Relaxed crystal structures

NaV3O5(PO4)2 (Pna21), relaxed in r2SCAN+U:
{"group": "Pna2_1", "cell": {"a": 8.425, "b": 11.945, "c": 10.055}, "sites": [["Na", "4a", 0.1479, 0.0377, 0.0039], ["V", "4a", 0.0028, 0.3642, 0.1884], ["V", "4a", -0.0066, 0.8627, 0.238], ["V", "4a", 0.1776, 0.7475, 0.9649], ["P", "4a", 0.1147, 0.6189, 0.23], ["P", "4a", 0.1209, 0.8805, 0.7011], ["O", "4a", 0.0059, 0.2931, 0.7753], ["O", "4a", 0.0041, 0.2038, 0.1528], ["O", "4a", 0.0644, 0.9959, 0.6535], ["O", "4a", 0.0572, 0.5029, 0.2709], ["O", "4a", 0.0862, 0.9102, 0.3616], ["O", "4a", 0.0994, 0.5929, 0.567], ["O", "4a", 0.1337, 0.2492, 0.4652], ["O", "4a", 0.1335, 0.8795, 0.8545], ["O", "4a", 0.1297, 0.6649, 0.8199], ["O", "4a", 0.1331, 0.626, 0.0777], ["O", "4a", 0.1294, 0.8417, 0.107], ["O", "4a", 0.2175, 0.3528, 0.1382], ["O", "4a", 0.2228, 0.1401, 0.7976]]}

PaVO5 (Pbcm), relaxed in r2SCAN+U:
{"group": "Pbcm", "cell": {"a": 4.187, "b": 12.372, "c": 7.276}, "sites": [["Pa", "4d", -0.0179, 0.0297, 0.25], ["V", "4c", 0.1222, 0.25, 0], ["O", "4c", 0.4999, 0.25, 0], ["O", "4d", 0.4838, 0.0276, 0.25], ["O", "4d", 0.0315, 0.2168, 0.25], ["O", "8e", 0.0202, 0.1047, 0.9597]]}

PaVO5 (Pbcm), relaxed in HSE06:
{"group": "Pbcm", "cell": {"a": 4.175, "b": 12.32, "c": 7.257}, "sites": [["Pa", "4d", -0.0161, 0.0294, 0.25], ["V", "4c", 0.1186, 0.25, 0], ["O", "4c", 0.4917, 0.25, 0], ["O", "4d", 0.486, 0.0273, 0.25], ["O", "4d", 0.0291, 0.2165, 0.25], ["O", "8e", 0.018, 0.1047, 0.9605]]}
